Relaxed structures: Pd(111) on WO3(−101) (monoclinic tungsten trioxide structure)

The metal film is strained to fit the substrate, and the learned potential PET-MAD placed it. DFT then relaxed the substrate's upper half and the film's two nearest planes, with the rest of the film rigid.

The substrate's slab alone (96 O and 32 W atoms), relaxed in r2SCAN+rVV10:
128
Lattice="0 7.4324 0 -15.2388 0 0 0 0 35.8581" pbc="T T F"
O -11.168 0.102 5.5
O -3.549 0.102 5.5
O -10.736 3.643 5.501
O -3.116 3.643 5.501
W -11.04 0.087 7.182
W -3.421 0.087 7.182
W -10.818 3.783 7.18
W -3.199 3.783 7.18
O -10.7 5.615 7.352
O -3.081 5.615 7.352
O -11.15 1.896 7.521
O -3.531 1.896 7.521
O -9.256 0.184 7.977
O -1.636 0.184 7.977
O -9.154 3.516 8.002
O -1.534 3.516 8.002
O -12.568 3.947 8.006
O -4.948 3.947 8.006
O -12.684 7.19 8.013
O -5.064 7.19 8.013
O -13.097 1.789 9.605
O -5.478 1.789 9.605
O -14.658 3.962 9.605
O -7.039 3.962 9.605
O -14.818 7.053 9.626
O -7.199 7.053 9.626
O -9.336 5.498 9.701
O -1.716 5.498 9.701
W -12.655 3.512 9.832
W -5.035 3.512 9.832
W -9.236 7.284 9.821
W -1.616 7.284 9.821
W -8.735 3.585 9.886
W -1.115 3.585 9.886
W -13.09 7.227 9.907
W -5.47 7.227 9.907
O -10.971 0.192 10.033
O -3.351 0.192 10.033
O -8.686 1.796 10.076
O -1.067 1.796 10.076
O -10.899 3.38 10.058
O -3.28 3.38 10.058
O -12.616 5.517 10.191
O -4.997 5.517 10.191
O -13.131 0.277 11.705
O -5.512 0.277 11.705
O -13.153 3.433 11.713
O -5.533 3.433 11.713
O -8.776 3.978 11.703
O -1.157 3.978 11.703
O -8.792 7.16 11.707
O -1.172 7.16 11.707
O -10.873 0.377 13.228
O -3.254 0.377 13.228
O -10.969 3.509 13.229
O -3.35 3.509 13.229
O -12.62 5.64 13.18
O -5.001 5.64 13.18
O -8.666 1.931 13.272
O -1.046 1.931 13.272
W -8.751 0.159 13.502
W -1.131 0.159 13.502
W -13.065 3.93 13.497
W -5.446 3.93 13.497
W -12.588 0.213 13.574
W -4.968 0.213 13.574
W -9.283 3.876 13.569
W -1.663 3.876 13.569
O -14.785 4.098 13.807
O -7.166 4.097 13.809
O -1.752 5.647 13.773
O -9.371 5.651 13.77
O -14.678 7.221 13.815
O -7.057 7.222 13.812
O -13.041 1.924 13.861
O -5.418 1.928 13.862
O -9.238 0.271 15.371
O -1.638 0.264 15.362
O -9.234 3.472 15.371
O -1.599 3.452 15.373
O -12.543 3.993 15.366
O -4.92 4.008 15.367
O -12.514 7.167 15.369
O -4.884 7.178 15.366
O -5.429 1.838 16.892
O -13.077 1.9 16.91
O -9.343 5.549 17.006
O -1.708 5.61 16.995
O -7.127 7.131 17.033
O -14.76 7.195 17.043
O -14.693 4.014 17.058
O -7.061 3.956 17.052
W -13.026 0.128 17.209
W -1.649 0.181 17.221
W -4.947 3.545 17.17
W -12.532 3.835 17.222
W -1.219 3.89 17.224
W -9.293 7.339 17.194
W -5.37 7.262 17.248
W -8.797 3.607 17.257
O -8.698 1.82 17.37
O -1.117 1.881 17.388
O -3.213 3.391 17.432
O -10.986 0.307 17.457
O -3.381 0.34 17.473
O -10.835 3.421 17.456
O -4.918 5.543 17.468
O -12.519 5.607 17.471
O -13.067 0.212 19.082
O -5.455 0.255 19.078
O -12.977 3.474 19.063
O -5.342 3.513 19.066
O -8.776 3.928 19.103
O -1.179 3.904 19.102
O -1.267 7.218 19.076
O -8.877 7.27 19.075
O -14.5 5.542 19.578
O -6.885 5.643 19.564
O -14.949 1.825 19.657
O -7.323 1.93 19.705
W -7.207 0.098 19.894
W -14.653 3.659 19.886
W -6.99 3.831 19.895
W -14.82 7.361 19.884
O -14.537 3.699 21.567
O -6.867 3.835 21.576
O -14.927 7.331 21.566
O -7.288 7.407 21.574

The substrate's slab alone (96 O and 32 W atoms), relaxed in r2SCAN+rVV10:
128
Lattice="0 7.4324 0 -15.2388 0 0 0 0 35.8581" pbc="T T F"
O -11.168 0.102 5.5
O -3.549 0.102 5.5
O -10.736 3.643 5.501
O -3.116 3.643 5.501
W -11.04 0.087 7.182
W -3.421 0.087 7.182
W -10.818 3.783 7.18
W -3.199 3.783 7.18
O -10.7 5.615 7.352
O -3.081 5.615 7.352
O -11.15 1.896 7.521
O -3.531 1.896 7.521
O -9.256 0.184 7.977
O -1.636 0.184 7.977
O -9.154 3.516 8.002
O -1.534 3.516 8.002
O -12.568 3.947 8.006
O -4.948 3.947 8.006
O -12.684 7.19 8.013
O -5.064 7.19 8.013
O -13.097 1.789 9.605
O -5.478 1.789 9.605
O -14.658 3.962 9.605
O -7.039 3.962 9.605
O -14.818 7.053 9.626
O -7.199 7.053 9.626
O -9.336 5.498 9.701
O -1.716 5.498 9.701
W -12.655 3.512 9.832
W -5.035 3.512 9.832
W -9.236 7.284 9.821
W -1.616 7.284 9.821
W -8.735 3.585 9.886
W -1.115 3.585 9.886
W -13.09 7.227 9.907
W -5.47 7.227 9.907
O -10.971 0.192 10.033
O -3.351 0.192 10.033
O -8.686 1.796 10.076
O -1.067 1.796 10.076
O -10.899 3.38 10.058
O -3.28 3.38 10.058
O -12.616 5.517 10.191
O -4.997 5.517 10.191
O -13.131 0.277 11.705
O -5.512 0.277 11.705
O -13.153 3.433 11.713
O -5.533 3.433 11.713
O -8.776 3.978 11.703
O -1.157 3.978 11.703
O -8.792 7.16 11.707
O -1.172 7.16 11.707
O -10.873 0.377 13.228
O -3.254 0.377 13.228
O -10.969 3.509 13.229
O -3.35 3.509 13.229
O -12.62 5.64 13.18
O -5.001 5.64 13.18
O -8.666 1.931 13.272
O -1.046 1.931 13.272
W -8.751 0.159 13.502
W -1.131 0.159 13.502
W -13.065 3.93 13.497
W -5.446 3.93 13.497
W -12.588 0.213 13.574
W -4.968 0.213 13.574
W -9.283 3.876 13.569
W -1.663 3.876 13.569
O -14.786 4.099 13.807
O -7.166 4.099 13.807
O -9.372 5.649 13.765
O -1.753 5.649 13.765
O -14.676 7.221 13.807
O -7.056 7.221 13.807
O -13.043 1.924 13.858
O -5.424 1.924 13.858
O -9.24 0.246 15.372
O -1.62 0.246 15.372
O -9.231 3.458 15.368
O -1.612 3.458 15.368
O -12.537 3.981 15.368
O -4.917 3.981 15.368
O -12.506 7.159 15.361
O -4.887 7.159 15.361
O -13.049 1.796 16.89
O -5.43 1.796 16.89
O -9.356 5.507 17.011
O -1.736 5.507 17.011
O -14.75 7.08 17.025
O -7.13 7.08 17.025
O -14.683 3.912 17.051
O -7.063 3.912 17.051
W -12.565 3.501 17.169
W -4.946 3.501 17.169
W -12.994 7.218 17.242
W -5.374 7.218 17.242
W -9.295 7.295 17.193
W -1.676 7.295 17.193
W -8.798 3.563 17.253
W -1.179 3.563 17.253
O -8.69 1.778 17.365
O -1.07 1.778 17.365
O -10.835 3.321 17.441
O -3.216 3.321 17.441
O -10.99 0.252 17.462
O -3.371 0.252 17.462
O -12.542 5.501 17.462
O -4.923 5.501 17.462
O -13.075 0.223 19.069
O -5.456 0.223 19.069
O -12.967 3.477 19.061
O -5.348 3.477 19.061
O -8.783 3.893 19.1
O -1.163 3.893 19.1
O -8.876 7.236 19.074
O -1.257 7.236 19.074
O -14.505 5.61 19.554
O -6.886 5.61 19.554
O -14.943 1.896 19.709
O -7.324 1.896 19.709
W -14.825 0.066 19.891
W -7.206 0.066 19.891
W -14.616 3.8 19.889
W -6.997 3.8 19.889
O -14.495 3.81 21.57
O -6.876 3.81 21.57
O -14.902 7.368 21.571
O -7.283 7.368 21.571

The strained film alone (68 Pd atoms), relaxed in r2SCAN+rVV10:
68
Lattice="0 7.4324 0 -15.2388 0 0 0 0 35.8581" pbc="T T F"
Pd -15.031 0.35 23.886
Pd -2.481 0.787 23.886
Pd -5.17 1.224 23.886
Pd -7.86 1.661 23.886
Pd -10.549 2.098 23.886
Pd -13.238 2.536 23.886
Pd -0.688 2.973 23.886
Pd -3.377 3.41 23.886
Pd -6.067 3.847 23.886
Pd -8.756 4.284 23.886
Pd -11.445 4.722 23.886
Pd -14.134 5.159 23.886
Pd -1.585 5.596 23.886
Pd -4.274 6.033 23.886
Pd -6.963 6.47 23.886
Pd -9.652 6.908 23.886
Pd -12.342 7.345 23.886
Pd -3.951 0.143 26.132
Pd -6.64 0.58 26.132
Pd -9.329 1.017 26.132
Pd -12.018 1.454 26.132
Pd -14.708 1.892 26.132
Pd -2.158 2.329 26.132
Pd -4.847 2.766 26.132
Pd -7.536 3.203 26.132
Pd -10.226 3.64 26.132
Pd -12.915 4.078 26.132
Pd -0.365 4.515 26.132
Pd -3.054 4.952 26.132
Pd -5.744 5.389 26.132
Pd -8.433 5.826 26.132
Pd -11.122 6.263 26.132
Pd -13.811 6.701 26.132
Pd -1.262 7.138 26.132
Pd -10.799 0.38 28.345
Pd -13.488 0.817 28.345
Pd -0.938 1.255 28.345
Pd -3.627 1.692 28.345
Pd -6.316 2.129 28.345
Pd -9.006 2.566 28.345
Pd -11.695 3.003 28.345
Pd -14.384 3.441 28.345
Pd -1.835 3.878 28.345
Pd -4.524 4.315 28.345
Pd -7.213 4.752 28.345
Pd -9.902 5.189 28.345
Pd -12.591 5.627 28.345
Pd -0.042 6.064 28.345
Pd -2.731 6.501 28.345
Pd -5.42 6.938 28.345
Pd -8.109 7.375 28.345
Pd -14.982 0.234 30.592
Pd -2.432 0.672 30.592
Pd -5.121 1.109 30.592
Pd -7.811 1.546 30.592
Pd -10.5 1.983 30.592
Pd -13.189 2.42 30.592
Pd -0.639 2.858 30.592
Pd -3.329 3.295 30.592
Pd -6.018 3.732 30.592
Pd -8.707 4.169 30.592
Pd -11.396 4.606 30.592
Pd -14.085 5.044 30.592
Pd -1.536 5.481 30.592
Pd -4.225 5.918 30.592
Pd -6.914 6.355 30.592
Pd -9.603 6.792 30.592
Pd -12.293 7.23 30.592
